Relaxed structures: R-3m Ti5Al2C3(0001) on Fm-3m TaN(100)

6 cells of Ti5Al2C3(0001) on 5 of TaN(100), with [1-210] along [011]; the film is strained by +1.4% and −2.5% in the plane and +0.4% along its normal. The learned potential PET-MAD placed the film on the substrate, for up to three pairs of terminations. DFT then relaxed up to 6 Å on each side of the interface, with the rest of the substrate held and the rest of the film rigid, and the same atoms of each slab alone.

The interface (12 Al, 18 C, 30 N, 30 Ta and 30 Ti atoms), relaxed in r2SCAN+rVV10:
120
Lattice="3.1032 0 0 0 15.5158 0 0 0 40.96" pbc="T T F"
N 2.826 3.003 6.596
N 2.826 6.106 6.596
N 2.826 9.209 6.596
N 2.826 12.312 6.596
N 2.826 15.415 6.596
Ta 1.272 1.448 6.957
Ta 1.272 4.551 6.957
Ta 1.272 7.654 6.957
Ta 1.272 10.757 6.957
Ta 1.272 13.86 6.957
Ta 2.865 3.025 8.883
Ta 2.865 6.128 8.883
Ta 2.865 9.231 8.883
Ta 2.865 12.334 8.883
Ta 2.865 15.437 8.883
N 1.314 1.476 9.134
N 1.314 4.58 9.134
N 1.314 7.683 9.134
N 1.314 10.786 9.134
N 1.314 13.889 9.134
N 2.802 3.011 11.137
N 2.802 6.114 11.137
N 2.802 9.217 11.137
N 2.802 12.32 11.137
N 2.802 15.423 11.137
Ta 1.259 1.462 11.349
Ta 1.259 4.565 11.349
Ta 1.259 7.668 11.349
Ta 1.259 10.771 11.349
Ta 1.259 13.874 11.349
Ta 3.086 3.198 13.345
Ta 3.089 6.266 13.325
Ta 3.043 12.576 13.333
Ta 3.06 0.109 13.351
Ta 3.065 9.336 13.356
N 1.495 10.952 13.477
N 1.52 1.655 13.643
N 1.522 7.802 13.635
N 1.503 14.081 13.63
N 1.523 4.714 13.663
N 3.031 0.035 15.549
N 3.051 6.266 15.473
N 3.034 9.313 15.608
Ta 1.454 10.878 15.624
N 3.031 12.468 15.641
N 3.035 3.176 15.662
Ta 1.461 1.571 15.868
Ta 1.492 4.806 15.897
Ta 1.482 7.709 15.906
Ta 1.478 14.036 15.905
N 1.492 10.843 17.671
Ta 3.044 0.315 17.791
Ta 0.036 3.386 17.904
Ta 3.04 9.237 17.854
Ta 3.041 12.494 17.91
N 1.532 1.805 18.179
Ta 3.062 6.301 18.221
N 1.519 4.689 19
N 1.498 7.957 19.081
N 1.492 13.055 19.241
Ti 1.488 1.2 20.365
Ti 3.046 14.045 20.399
Ti 1.492 11.487 20.525
Ti 3.033 3.952 20.625
Ti 1.496 6.348 20.612
Ti 3.048 8.775 20.601
C 3.04 2.075 21.512
C 1.492 14.986 21.548
C 1.495 9.727 21.642
C 3.045 12.345 21.631
C 1.487 4.643 21.793
C 3.047 7.178 21.76
Ti 3.043 0.302 22.837
Ti 1.489 2.867 22.912
Ti 3.045 10.629 22.914
Ti 1.493 13.246 22.893
Ti 3.043 5.471 22.99
Ti 1.495 8.05 22.977
C 1.492 1.155 24.193
C 3.043 3.731 24.239
C 3.045 8.927 24.24
C 1.493 11.508 24.215
C 3.044 14.094 24.199
C 1.492 6.332 24.272
Ti 3.044 2.01 25.312
Ti 1.492 4.596 25.312
Ti 3.044 7.182 25.312
Ti 1.492 9.768 25.312
Ti 3.044 12.354 25.312
Ti 1.492 14.94 25.312
Al 3.044 0.281 27.602
Al 1.493 2.866 27.602
Al 3.044 5.452 27.602
Al 1.493 8.038 27.602
Al 3.044 10.624 27.602
Al 1.493 13.21 27.602
Ti 3.049 2.013 29.855
Ti 1.497 4.599 29.855
Ti 3.049 7.185 29.855
Ti 1.497 9.771 29.855
Ti 3.049 12.357 29.855
Ti 1.497 14.943 29.855
C 1.498 1.154 31.003
C 3.049 3.74 31.003
C 1.498 6.326 31.003
C 3.049 8.912 31.003
C 1.498 11.498 31.003
C 3.049 14.084 31.003
Ti 3.049 0.299 32.165
Ti 1.498 2.885 32.165
Ti 3.049 5.471 32.165
Ti 1.498 8.057 32.165
Ti 3.049 10.643 32.165
Ti 1.498 13.229 32.165
Al 3.054 2.047 34.402
Al 1.502 4.633 34.402
Al 3.054 7.219 34.402
Al 1.502 9.805 34.402
Al 3.054 12.391 34.402
Al 1.502 14.977 34.402

The strained slab of R-3m Ti5Al2C3(0001) alone (12 Al, 18 C and 30 Ti atoms), relaxed in r2SCAN+rVV10:
60
Lattice="3.1032 0 0 0 15.5158 0 0 0 26.88" pbc="T T F"
Ti 1.345 0.973 6.541
Ti 2.897 3.559 6.541
Ti 1.345 6.145 6.541
Ti 2.897 8.731 6.541
Ti 1.345 11.317 6.541
Ti 2.897 13.903 6.541
C 2.897 1.822 7.577
C 1.345 4.408 7.577
C 2.897 6.994 7.577
C 1.345 9.58 7.577
C 2.897 12.166 7.577
C 1.345 14.752 7.577
Ti 2.897 0.097 8.904
Ti 1.345 2.683 8.904
Ti 2.897 5.269 8.904
Ti 1.345 7.855 8.904
Ti 2.897 10.441 8.904
Ti 1.345 13.027 8.904
C 1.345 0.959 10.189
C 2.897 3.545 10.189
C 1.345 6.131 10.189
C 2.897 8.717 10.189
C 1.345 11.303 10.189
C 2.897 13.889 10.189
Ti 2.897 1.811 11.27
Ti 1.345 4.397 11.27
Ti 2.897 6.983 11.27
Ti 1.345 9.569 11.27
Ti 2.897 12.155 11.27
Ti 1.345 14.741 11.27
Al 2.897 0.081 13.559
Al 1.346 2.667 13.559
Al 2.897 5.253 13.559
Al 1.346 7.839 13.559
Al 2.897 10.425 13.559
Al 1.346 13.011 13.559
Ti 2.902 1.813 15.813
Ti 1.35 4.399 15.813
Ti 2.902 6.985 15.813
Ti 1.35 9.571 15.813
Ti 2.902 12.157 15.813
Ti 1.35 14.743 15.813
C 1.351 0.955 16.961
C 2.902 3.541 16.961
C 1.351 6.127 16.961
C 2.902 8.713 16.961
C 1.351 11.299 16.961
C 2.902 13.885 16.961
Ti 2.902 0.1 18.123
Ti 1.35 2.686 18.123
Ti 2.902 5.272 18.123
Ti 1.35 7.858 18.123
Ti 2.902 10.444 18.123
Ti 1.35 13.03 18.123
Al 2.907 1.847 20.359
Al 1.355 4.433 20.359
Al 2.907 7.019 20.359
Al 1.355 9.605 20.359
Al 2.907 12.191 20.359
Al 1.355 14.777 20.359
